Relaxed crystal structures

RaTaO3 (Pm-3m), relaxed in r2SCAN+rVV10:
{"group": "Pm-3m", "cell": {"a": 4.123}, "sites": [["O", "3c", 0, 0.5, 0.5], ["Ra", "1a", 0, 0, 0], ["Ta", "1b", 0.5, 0.5, 0.5]]}

SrTaO3 (Pm-3m), relaxed in r2SCAN+rVV10:
{"group": "Pm-3m", "cell": {"a": 4.021}, "sites": [["O", "3c", 0, 0.5, 0.5], ["Sr", "1a", 0, 0, 0], ["Ta", "1b", 0.5, 0.5, 0.5]]}

RaNbO3 (Pm-3m), relaxed in r2SCAN+rVV10:
{"group": "Pm-3m", "cell": {"a": 4.132}, "sites": [["O", "3c", 0, 0.5, 0.5], ["Ra", "1a", 0, 0, 0], ["Nb", "1b", 0.5, 0.5, 0.5]]}

SrNbO3 (Pm-3m), relaxed in r2SCAN+rVV10:
{"group": "Pm-3m", "cell": {"a": 4.028}, "sites": [["O", "3c", 0, 0.5, 0.5], ["Sr", "1a", 0, 0, 0], ["Nb", "1b", 0.5, 0.5, 0.5]]}

RbWO3 (Pm-3m), relaxed in PBEsol:
{"group": "Pm-3m", "cell": {"a": 3.955}, "sites": [["O", "3c", 0, 0.5, 0.5], ["Rb", "1a", 0, 0, 0], ["W", "1b", 0.5, 0.5, 0.5]]}

Ba3PtO (Pm-3m), relaxed in r2SCAN+rVV10:
{"group": "Pm-3m", "cell": {"a": 5.253}, "sites": [["Ba", "3c", 0, 0.5, 0.5], ["Pt", "1a", 0, 0, 0], ["O", "1b", 0.5, 0.5, 0.5]]}

KWO3 (Pn-3), relaxed in r2SCAN+rVV10:
{"group": "Pn-3", "origin": 2, "cell": {"a": 9.439}, "sites": [["K", "4b", 0, 0, 0], ["K", "8e", 0.405, 0.405, 0.405], ["W", "12g", 0.3871, 0.75, 0.25], ["O", "12f", 0.5877, 0.25, 0.25], ["O", "24h", 0.6094, 0.2522, 0.5494]]}

KWO3 (P63/mmc), relaxed in r2SCAN+rVV10:
{"group": "P6_3/mmc", "cell": {"a": 5.679, "c": 13.799}, "sites": [["K", "2b", 0, 0, 0.25], ["K", "4f", "1/3", "2/3", 0.1057], ["W", "2a", 0, 0, 0], ["W", "4f", "1/3", "2/3", 0.8502], ["O", "6h", 0.5194, 0.0388, 0.25], ["O", "12k", 0.8327, 0.6654, 0.0786]]}
